Relaxed structures from a DFT study of these cases:
- solid Co(C8H17N4)2 (C8H17N4 has SMILES CN(C)N=CC=N[N-]C(C)(C)C); molecular crystal, 2 formula units per primitive cell
- gaseous Co(C8H17N4)2 (C8H17N4 has SMILES CN(C)N=CC=N[N-]C(C)(C)C); 2 formula units per primitive cell

They can include metastable forms, forms that only their symmetry keeps from distorting, and reference structures, such as a clean host or a free molecule. Many lattices were held, and may come from another functional.

The crystal (Co(C8H17N4)2, net moment 6 μB), relaxed in rev-vdW-DF2 with the lattice free:
{"group": "P-1", "cell": {"a": 8.853, "b": 8.951, "c": 14.271, "alpha": 99.17, "beta": 90.28, "gamma": 115.63}, "sites": [["C", "2i", 0.0259, 0.6297, 0.7305], ["C", "2i", 0.0826, 0.7559, 0.0597], ["C", "2i", 0.0993, 0.0232, 0.1431], ["C", "2i", 0.1135, 0.8666, 0.6374], ["C", "2i", 0.114, 0.8334, 0.3795], ["C", "2i", 0.1688, 0.7487, 0.6793], ["C", "2i", 0.218, 0.6469, 0.5995], ["C", "2i", 0.3204, 0.2064, 0.4339], ["C", "2i", 0.3302, 0.3525, 0.7582], ["C", "2i", 0.3502, 0.3665, 0.4158], ["C", "2i", 0.3815, 0.5032, 0.1539], ["C", "2i", 0.3927, 0.8468, 0.3754], ["C", "2i", 0.4013, 0.0469, 0.8888], ["C", "2i", 0.4086, 0.6108, 0.883], ["C", "2i", 0.4244, 0.9067, 0.0981], ["C", "2i", 0.4733, 0.5225, 0.8041], ["Co", "2i", 0.4632, 0.1492, 0.2628], ["H", "2i", 0.0025, 0.208, 0.41], ["H", "2i", 0.0031, 0.2978, 0.2086], ["H", "2i", 0.0374, 0.0366, 0.8518], ["H", "2i", 0.042, 0.9021, 0.4081], ["H", "2i", 0.0539, 0.2882, 0.9374], ["H", "2i", 0.061, 0.5388, 0.757], ["H", "2i", 0.0697, 0.716, 0.4083], ["H", "2i", 0.0887, 0.9491, 0.6945], ["H", "2i", 0.0889, 0.4412, 0.3184], ["H", "2i", 0.0917, 0.8031, 0.3007], ["H", "2i", 0.1091, 0.5715, 0.547], ["H", "2i", 0.1132, 0.652, 0.0693], ["H", "2i", 0.1165, 0.7886, 0.9882], ["H", "2i", 0.1258, 0.0862, 0.0798], ["H", "2i", 0.1587, 0.1199, 0.2071], ["H", "2i", 0.2113, 0.9446, 0.5953], ["H", "2i", 0.2236, 0.3701, 0.7305], ["H", "2i", 0.2581, 0.5603, 0.6269], ["H", "2i", 0.2632, 0.1721, 0.5003], ["H", "2i", 0.2808, 0.3819, 0.118], ["H", "2i", 0.2854, 0.2686, 0.8111], ["H", "2i", 0.3032, 0.6305, 0.8558], ["H", "2i", 0.3177, 0.4449, 0.4707], ["H", "2i", 0.321, 0.7304, 0.5623], ["H", "2i", 0.3283, 0.5599, 0.2104], ["H", "2i", 0.3425, 0.7243, 0.399], ["H", "2i", 0.3528, 0.1116, 0.9432], ["H", "2i", 0.3579, 0.8077, 0.0368], ["H", "2i", 0.3651, 0.5331, 0.9389], ["H", "2i", 0.3738, 0.2902, 0.6992], ["H", "2i", 0.3894, 0.8238, 0.2965], ["H", "2i", 0.4277, 0.5878, 0.1016], ["H", "2i", 0.4762, 0.0788, 0.5946], ["H", "2i", 0.4908, 0.2654, 0.0845], ["N", "2i", 0.1635, 0.8975, 0.1377], ["N", "2i", 0.2855, 0.9408, 0.8199], ["N", "2i", 0.2933, 0.9349, 0.4108], ["N", "2i", 0.3202, 0.8517, 0.7489], ["N", "2i", 0.3395, 0.972, 0.1528], ["N", "2i", 0.3533, 0.0929, 0.3779], ["N", "2i", 0.4127, 0.4397, 0.3411], ["N", "2i", 0.4635, 0.367, 0.2698]]}

A free molecule (16 C, 1 Co, 34 H and 8 N atoms, net moment 3 μB), relaxed in rev-vdW-DF2:
59
pbc="F F F"
H 3.344 0.93 2.284
H -3.348 -1.14 -2.408
H 2.979 2.386 0.489
H -1.255 -1.833 -3.327
H 3.277 3.08 -1.422
H 2.087 3.957 -2.41
H 2.039 4.112 -0.625
H -0.626 1.696 -1.985
H -0.525 3.322 -1.239
H 0.044 3.061 -2.924
H 2.641 -0.697 -1.486
H 3.038 -2.052 -2.597
H 2.065 -2.357 -1.13
H 0.366 -0.349 -4.396
H 2.06 -0.894 -4.475
H 1.62 0.502 -3.423
H -1.477 -2.17 0.917
H -0.984 -3.825 1.357
H -0.29 -3.044 -0.087
H 2.046 -3.478 0.77
H 1.385 -4.28 2.218
H 2.526 -2.911 2.393
H 0.829 -1.721 3.881
H -0.833 -1.44 3.293
H -0.302 -3.097 3.688
H -2.509 2.986 -0.044
H -3.58 2.945 1.382
H -3.977 1.969 -0.066
H -4.098 -0.126 1.371
H -3.71 0.847 2.823
H -2.72 -0.58 2.412
H -0.589 0.862 2.394
H -1.604 2.254 2.851
H -0.549 2.353 1.417
N 1.947 -0.505 1.942
N -2.723 -0.096 -0.774
C 2.522 0.652 1.62
C -2.456 -0.837 -1.857
C 2.28 1.547 0.549
C -1.222 -1.255 -2.394
N 1.327 2.276 -1.481
N 1.052 -1.446 -2.727
N 1.323 1.428 -0.363
N -0.024 -1.003 -1.885
N 0.943 -1 1.265
N -1.786 0.339 0.02
C 2.23 3.413 -1.468
C -0.02 2.61 -1.924
C 2.263 -1.639 -1.936
C 1.286 -0.483 -3.812
C -0.626 -2.868 0.946
C 1.692 -3.309 1.799
C 0.021 -2.134 3.261
C -3.157 2.338 0.566
C -3.28 0.269 1.99
C -1.204 1.685 1.998
C 0.51 -2.33 1.818
C -2.36 1.162 1.145
Co 0.086 -0.08 -0.19
